Relaxed crystal structures

TiPd3Pt4 (I4/mmm), relaxed in r2SCAN:
{"group": "I4/mmm", "cell": {"a": 3.913, "c": 15.703}, "sites": [["Ti", "2a", 0, 0, 0], ["Pd", "2b", 0, 0, 0.5], ["Pd", "4e", 0, 0, 0.2523], ["Pt", "8g", 0, 0.5, 0.1206]]}

Pd3PtZn4 (I4/mmm), relaxed in r2SCAN:
{"group": "I4/mmm", "cell": {"a": 4.064, "c": 13.539}, "sites": [["Pt", "2a", 0, 0, 0], ["Pd", "2b", 0, 0, 0.5], ["Pd", "4e", 0, 0, 0.2499], ["Zn", "8g", 0, 0.5, 0.1254]]}

PdCu3Be4 (I4/mmm), relaxed in r2SCAN:
{"group": "I4/mmm", "cell": {"a": 3.834, "c": 10.909}, "sites": [["Pd", "2a", 0, 0, 0], ["Cu", "2b", 0, 0, 0.5], ["Cu", "4e", 0, 0, 0.251], ["Be", "8g", 0, 0.5, 0.1301]]}

PdCu3Be4 (I4/mmm), relaxed in revTPSS:
{"group": "I4/mmm", "cell": {"a": 3.821, "c": 10.866}, "sites": [["Pd", "2a", 0, 0, 0], ["Cu", "2b", 0, 0, 0.5], ["Cu", "4e", 0, 0, 0.2509], ["Be", "8g", 0, 0.5, 0.1299]]}

Pd3PtAl4 (I4/mmm), relaxed in r2SCAN:
{"group": "I4/mmm", "cell": {"a": 4.305, "c": 12.308}, "sites": [["Pt", "2a", 0, 0, 0], ["Pd", "2b", 0, 0, 0.5], ["Pd", "4e", 0, 0, 0.253], ["Al", "8g", 0, 0.5, 0.1248]]}

NiCu3Be4 (I4/mmm), relaxed in r2SCAN:
{"group": "I4/mmm", "cell": {"a": 3.741, "c": 10.684}, "sites": [["Ni", "2a", 0, 0, 0], ["Cu", "2b", 0, 0, 0.5], ["Cu", "4e", 0, 0, 0.2475], ["Be", "8g", 0, 0.5, 0.1205]]}

PtCu3Be4 (I4/mmm), relaxed in r2SCAN:
{"group": "I4/mmm", "cell": {"a": 3.829, "c": 11.026}, "sites": [["Pt", "2a", 0, 0, 0], ["Cu", "2b", 0, 0, 0.5], ["Cu", "4e", 0, 0, 0.2493], ["Be", "8g", 0, 0.5, 0.1295]]}

Pd4ZnAl3 (I4/mmm), relaxed in r2SCAN:
{"group": "I4/mmm", "cell": {"a": 4.305, "c": 12.198}, "sites": [["Zn", "2a", 0, 0, 0], ["Al", "2b", 0, 0, 0.5], ["Al", "4e", 0, 0, 0.2485], ["Pd", "8g", 0, 0.5, 0.1269]]}

PdCu3Zn4 (I4/mmm), relaxed in r2SCAN:
{"group": "I4/mmm", "cell": {"a": 3.916, "c": 13.442}, "sites": [["Pd", "2a", 0, 0, 0], ["Cu", "2b", 0, 0, 0.5], ["Cu", "4e", 0, 0, 0.2477], ["Zn", "8g", 0, 0.5, 0.1284]]}

Cu3AgZn4 (I4/mmm), relaxed in r2SCAN:
{"group": "I4/mmm", "cell": {"a": 4.002, "c": 13.239}, "sites": [["Ag", "2a", 0, 0, 0], ["Cu", "2b", 0, 0, 0.5], ["Cu", "4e", 0, 0, 0.2503], ["Zn", "8g", 0, 0.5, 0.133]]}

MgPd4Al3 (I4/mmm), relaxed in r2SCAN:
{"group": "I4/mmm", "cell": {"a": 4.334, "c": 12.366}, "sites": [["Mg", "2a", 0, 0, 0], ["Al", "2b", 0, 0, 0.5], ["Al", "4e", 0, 0, 0.2507], ["Pd", "8g", 0, 0.5, 0.1298]]}
